Relaxed crystal structures

AcIn3 (P63/mmc), relaxed in r2SCAN:
{"group": "P6_3/mmc", "cell": {"a": 7.267, "c": 5.113}, "sites": [["Ac", "2c", "1/3", "2/3", 0.25], ["In", "6h", 0.8551, 0.7102, 0.25]]}

AcF3 (P63/mmc), relaxed in r2SCAN:
{"group": "P6_3/mmc", "cell": {"a": 4.295, "c": 7.587}, "sites": [["Ac", "2c", "1/3", "2/3", 0.25], ["F", "2b", 0, 0, 0.25], ["F", "4f", "1/3", "2/3", 0.5818]]}

LiAcSi (P63/mmc), relaxed in r2SCAN:
{"group": "P6_3/mmc", "cell": {"a": 4.632, "c": 8.315}, "sites": [["Ac", "2a", 0, 0, 0], ["Li", "2d", "1/3", "2/3", 0.75], ["Si", "2c", "1/3", "2/3", 0.25]]}

AcBeSi (P63/mmc), relaxed in r2SCAN:
{"group": "P6_3/mmc", "cell": {"a": 4.085, "c": 9.303}, "sites": [["Ac", "2a", 0, 0, 0], ["Be", "2d", "1/3", "2/3", 0.75], ["Si", "2c", "1/3", "2/3", 0.25]]}

AcBeGa (P63/mmc), relaxed in r2SCAN:
{"group": "P6_3/mmc", "cell": {"a": 4.221, "c": 9.306}, "sites": [["Ac", "2a", 0, 0, 0], ["Be", "2d", "1/3", "2/3", 0.75], ["Ga", "2c", "1/3", "2/3", 0.25]]}

LuAcBe2Si2 (P63/mmc), relaxed in r2SCAN:
{"group": "P6_3/mmc", "cell": {"a": 3.94, "c": 17.057}, "sites": [["Lu", "2a", 0, 0, 0], ["Ac", "2b", 0, 0, 0.25], ["Si", "4f", "1/3", "2/3", 0.1093], ["Be", "4f", "2/3", "1/3", 0.1079]]}

YbAcBe2Si2 (P63/mmc), relaxed in r2SCAN:
{"group": "P6_3/mmc", "cell": {"a": 3.995, "c": 17.245}, "sites": [["Yb", "2a", 0, 0, 0], ["Ac", "2b", 0, 0, 0.25], ["Si", "4f", "1/3", "2/3", 0.1131], ["Be", "4f", "2/3", "1/3", 0.113]]}

YbAcBe2Si2 (P63/mmc), relaxed in r2SCAN:
{"group": "P6_3/mmc", "cell": {"a": 3.982, "c": 17.434}, "sites": [["Ac", "2a", 0, 0, 0], ["Yb", "2b", 0, 0, 0.25], ["Si", "4f", "1/3", "2/3", 0.1352], ["Be", "4f", "2/3", "1/3", 0.1369]]}

EuAcBe2Si2 (P63/mmc), relaxed in r2SCAN:
{"group": "P6_3/mmc", "cell": {"a": 4.037, "c": 17.878}, "sites": [["Eu", "2a", 0, 0, 0], ["Ac", "2b", 0, 0, 0.25], ["Si", "4f", "1/3", "2/3", 0.12], ["Be", "4f", "2/3", "1/3", 0.1193]]}
